Relaxed structures: P63/m AcBr3(11-20) on P3221 SiO2(10-11)

1 cell of AcBr3(11-20) on 2 of SiO2(10-11), with [0001] along [1-210]; the film is strained by +3.6% and −2.3% in the plane and −1.8% along its normal. The learned potential PET-MAD placed the film on the substrate, for up to three pairs of terminations. DFT then relaxed up to 6 Å on each side of the interface, with the rest of the substrate held and the rest of the film rigid, and the same atoms of each slab alone.

The interface (10 Ac, 30 Br, 72 O and 36 Si atoms), relaxed in r2SCAN+rVV10:
148
Lattice="4.874 0 0 0 13.6808 0 0 0 53.76" pbc="T T F"
O 4.256 2.595 6.626
O 1.819 9.435 6.626
Si 3.633 3.105 7.92
Si 1.196 9.945 7.92
O 3.651 4.836 8.119
O 1.214 11.677 8.119
O 2.072 2.795 8.307
O 4.509 9.635 8.307
Si 3.029 5.871 9.082
Si 0.592 12.712 9.082
O 1.151 0.482 9.178
O 3.588 7.322 9.178
O 4.458 2.668 9.315
O 2.021 9.509 9.315
Si 1.095 2.146 9.369
Si 3.532 8.986 9.369
O 1.733 5.514 9.924
O 4.17 12.354 9.924
O 1.631 2.411 10.876
O 4.068 9.251 10.876
Si 1.123 5.906 11.398
Si 3.56 12.747 11.398
O 3.544 0.659 11.501
O 4.487 5.304 11.493
O 1.107 7.499 11.501
O 2.05 12.145 11.493
Si 2.595 1.862 12.027
Si 0.158 8.702 12.027
O 2.075 5.252 12.514
O 4.512 12.092 12.514
O 3.544 3.045 12.573
O 1.107 9.886 12.573
Si 3.569 4.657 12.699
Si 1.132 11.497 12.699
O 1.675 1.264 13.209
O 4.112 8.105 13.209
O 4.112 5.041 14.168
O 1.675 11.881 14.168
Si 1.132 1.648 14.677
Si 3.569 8.488 14.677
O 1.107 3.26 14.804
O 3.544 10.1 14.804
O 4.529 1.033 14.872
O 2.092 7.874 14.872
Si 0.173 4.455 15.349
Si 2.61 11.295 15.349
O 2.092 1.036 15.826
O 4.529 7.876 15.826
O 1.107 5.65 15.894
O 3.544 12.49 15.894
Si 3.569 0.421 16.021
Si 1.132 7.262 16.021
O 4.112 3.869 16.531
O 1.675 10.709 16.531
O 4.112 0.805 17.489
O 1.675 7.645 17.489
Si 3.569 4.253 17.999
Si 1.132 11.093 17.999
O 3.544 5.864 18.126
O 1.107 12.705 18.126
O 2.092 3.638 18.194
O 4.529 10.478 18.194
Si 0.173 0.219 18.671
Si 2.61 7.059 18.671
O 4.529 3.641 19.147
O 2.092 10.481 19.147
O 1.107 1.414 19.216
O 3.544 8.255 19.216
Si 1.132 3.026 19.342
Si 3.569 9.866 19.342
O 1.675 6.474 19.852
O 4.112 13.314 19.852
O 1.675 3.41 20.811
O 4.112 10.25 20.811
Si 3.528 0.001 21.302
Si 1.151 6.834 21.337
O 2.037 13.078 21.426
O 3.5 1.602 21.488
O 4.562 6.194 21.524
O 1.063 8.44 21.501
Si 2.587 2.825 22.015
Si 0.144 9.658 22.011
O 4.477 13.018 22.439
O 3.566 3.995 22.522
O 2.14 6.244 22.471
O 1.127 10.84 22.493
Si 1.105 12.445 22.583
Si 3.604 5.598 22.682
O 1.654 2.311 23.233
O 4.047 9.192 23.217
O 1.709 12.848 24.021
O 4.174 5.955 24.144
Si 1.258 2.794 24.732
Si 3.587 9.598 24.714
O 1.386 4.408 24.794
O 3.703 11.22 24.867
O 2.046 9.25 24.984
O 4.6 2.473 25.066
Si 2.843 12.547 25.105
O 3.841 0.078 25.3
Si 0.398 5.591 25.274
O 1.334 6.848 25.554
O 2.176 2.071 25.836
O 4.504 8.853 25.797
Si 3.697 1.541 26.026
Si 1.168 8.379 26.042
Br 1.647 12.474 27.024
Br 4.211 5.088 27.15
O 4.078 1.382 27.558
O 1.587 8.528 27.566
Br 4.087 10.666 28.466
Ac 4.025 0.093 29.411
Ac 1.647 9.215 29.697
Br 1.606 2.013 30.172
Br 1.607 12.15 30.77
Br 1.63 6.475 31.233
Br 4.079 9.319 31.744
Br 4.057 3.88 32.18
Br 4.053 0.293 32.639
Ac 1.62 2.144 33.462
Ac 4.062 6.733 33.458
Br 1.625 8.705 34.269
Br 1.621 5.061 34.738
Br 1.623 13.242 35.321
Br 4.058 2.477 35.565
Br 4.058 10.654 36.148
Br 4.057 7.007 36.618
Ac 1.62 8.984 37.432
Ac 4.062 13.573 37.427
Br 1.625 1.864 38.238
Br 1.621 11.901 38.707
Br 1.623 6.402 39.29
Br 4.058 9.317 39.534
Br 4.058 3.813 40.118
Br 4.057 0.167 40.587
Ac 1.62 2.144 41.401
Ac 4.062 6.733 41.396
Br 1.628 8.694 42.149
Br 1.624 5.051 42.687
Br 1.623 13.172 43.156
Br 4.062 2.466 43.484
Br 4.058 10.652 43.924
Br 4.06 6.973 44.557
Ac 4.055 13.554 45.213
Ac 1.613 9.054 45.295
Br 1.623 1.671 46.245
Br 1.617 11.873 46.645
Br 4.054 9.035 47.355

The strained slab of P63/m AcBr3(11-20) alone (10 Ac and 30 Br atoms), relaxed in r2SCAN+rVV10:
40
Lattice="4.874 0 0 0 13.6808 0 0 0 33.6" pbc="T T F"
Br 1.601 13.561 6.817
Br 4.038 10.661 7.489
Br 4.04 7.185 7.841
Ac 4.037 13.477 8.815
Ac 1.602 8.902 8.873
Br 1.601 1.835 9.691
Br 1.601 11.795 10.122
Br 1.604 6.398 10.704
Br 4.04 9.23 10.97
Br 4.039 3.8 11.568
Br 4.038 0.146 11.977
Ac 1.6 2.094 12.835
Ac 4.042 6.683 12.83
Br 1.605 8.654 13.641
Br 1.601 5.011 14.11
Br 1.603 13.192 14.693
Br 4.038 2.427 14.937
Br 4.038 10.603 15.521
Br 4.037 6.957 15.99
Ac 1.6 8.934 16.804
Ac 4.042 13.523 16.799
Br 1.605 1.814 17.61
Br 1.601 11.851 18.079
Br 1.603 6.352 18.663
Br 4.038 9.267 18.907
Br 4.038 3.763 19.49
Br 4.037 0.116 19.96
Ac 1.6 2.094 20.773
Ac 4.042 6.683 20.768
Br 1.608 8.644 21.521
Br 1.604 5 22.059
Br 1.603 13.122 22.529
Br 4.042 2.416 22.857
Br 4.038 10.601 23.297
Br 4.04 6.923 23.929
Ac 4.035 13.503 24.586
Ac 1.593 9.004 24.667
Br 1.603 1.621 25.617
Br 1.597 11.823 26.017
Br 4.034 8.985 26.727

The interface (10 Ac, 30 Br, 72 O and 36 Si atoms), relaxed in r2SCAN+rVV10:
148
Lattice="4.874 0 0 0 13.6808 0 0 0 53.76" pbc="T T F"
O 3.217 0.142 7.304
O 0.78 6.982 7.304
O 3.18 5.485 7.451
O 0.743 12.325 7.451
Si 2.142 6.693 7.914
Si 4.579 13.533 7.914
O 1.702 3.316 8.036
O 4.139 10.157 8.036
Si 2.88 4.304 8.494
Si 0.443 11.144 8.494
O 0.51 1.047 8.649
O 2.947 7.887 8.649
Si 0.67 2.579 9.042
Si 3.107 9.419 9.042
O 4.133 3.442 9.058
O 1.696 10.282 9.058
O 1.983 5.482 9.493
O 4.42 12.323 9.493
O 1.455 2.608 10.491
O 3.892 9.449 10.491
O 3.413 0.697 10.862
Si 1.172 5.924 10.883
O 0.976 7.538 10.862
Si 3.609 12.764 10.883
O 4.59 5.261 11.084
O 2.153 12.101 11.084
Si 2.519 1.904 11.501
Si 0.082 8.745 11.501
O 3.544 3.045 12.08
O 2.13 5.372 12.059
O 1.107 9.886 12.08
O 4.567 12.213 12.059
Si 3.569 4.657 12.207
Si 1.132 11.497 12.207
O 1.675 1.264 12.717
O 4.112 8.105 12.717
O 4.112 5.041 13.675
O 1.675 11.881 13.675
Si 1.132 1.648 14.185
Si 3.569 8.488 14.185
O 1.107 3.26 14.312
O 3.544 10.1 14.312
O 4.529 1.033 14.38
O 2.092 7.874 14.38
Si 0.173 4.455 14.857
Si 2.61 11.295 14.857
O 2.092 1.036 15.333
O 4.529 7.876 15.333
O 1.107 5.65 15.402
O 3.544 12.49 15.402
Si 3.569 0.421 15.528
Si 1.132 7.262 15.528
O 4.112 3.869 16.038
O 1.675 10.709 16.038
O 4.112 0.805 16.996
O 1.675 7.645 16.996
Si 3.569 4.253 17.506
Si 1.132 11.093 17.506
O 3.544 5.864 17.633
O 1.107 12.705 17.633
O 2.092 3.638 17.701
O 4.529 10.478 17.701
Si 0.173 0.219 18.178
Si 2.61 7.059 18.178
O 1.107 1.414 18.723
O 4.529 3.641 18.655
O 3.544 8.255 18.723
O 2.092 10.481 18.655
Si 1.132 3.026 18.85
Si 3.569 9.866 18.85
O 1.675 6.474 19.36
O 4.112 13.314 19.36
O 1.675 3.41 20.318
O 4.112 10.25 20.318
Si 3.583 0.051 20.833
Si 1.279 6.914 20.868
O 1.272 8.535 20.896
O 3.576 1.658 20.994
O 2.073 13.239 21.072
O 4.694 6.422 21.294
Si 0.313 9.728 21.394
Si 2.692 2.918 21.479
O 3.752 4.08 21.783
O 1.253 10.933 21.862
O 2.265 6.282 21.965
O 4.521 13.063 21.964
Si 1.148 12.51 22.176
Si 3.696 5.614 22.26
O 4.272 9.22 22.618
O 1.862 2.618 22.848
O 1.593 12.741 23.695
O 3.947 5.609 23.855
O 2.097 9.168 24.023
Si 3.636 9.668 24.012
O 3.644 11.223 24.351
Si 1.767 2.829 24.452
O 1.25 6.722 24.483
O 3.682 0.066 24.81
O 1.1 4.214 24.886
Si 1.153 8.236 24.895
Si 2.688 12.462 24.86
Si 0.213 5.563 25.024
O 0.841 1.652 25.066
O 3.247 2.659 25.125
O 4.538 8.813 25.076
Si 4.194 1.396 25.487
O 2.07 12.272 26.309
O 4.597 5.937 26.498
Br 2.022 8.333 26.944
Br 4.46 10.469 27.638
Br 4.22 1.107 27.72
Ac 4.494 7.112 28.57
Ac 2.021 12.003 28.613
Br 2.038 5.239 29.318
Br 2.038 8.985 30.064
Br 1.981 0.892 30.511
Br 4.443 11.84 30.762
Br 4.445 3.437 31.387
Br 4.457 6.984 31.79
Ac 4.449 0.558 32.664
Ac 2.008 5.147 32.669
Br 2.012 12.267 33.475
Br 2.009 2.23 33.944
Br 2.01 7.729 34.527
Br 4.445 4.814 34.771
Br 4.445 10.318 35.355
Br 4.445 0.284 35.824
Ac 4.449 7.399 36.633
Ac 2.008 11.987 36.638
Br 2.012 5.427 37.444
Br 2.009 9.07 37.913
Br 2.01 0.889 38.496
Br 4.445 11.654 38.741
Br 4.445 3.478 39.324
Br 4.445 7.124 39.794
Ac 4.449 0.558 40.602
Ac 2.008 5.147 40.608
Br 2.015 12.277 41.355
Br 2.011 2.24 41.894
Br 2.01 7.799 42.363
Br 4.449 4.825 42.691
Br 4.446 10.32 43.131
Br 4.447 0.318 43.763
Ac 4.442 7.418 44.42
Ac 2 11.918 44.501
Br 2.01 5.62 45.451
Br 2.005 9.099 45.851
Br 4.441 11.937 46.561
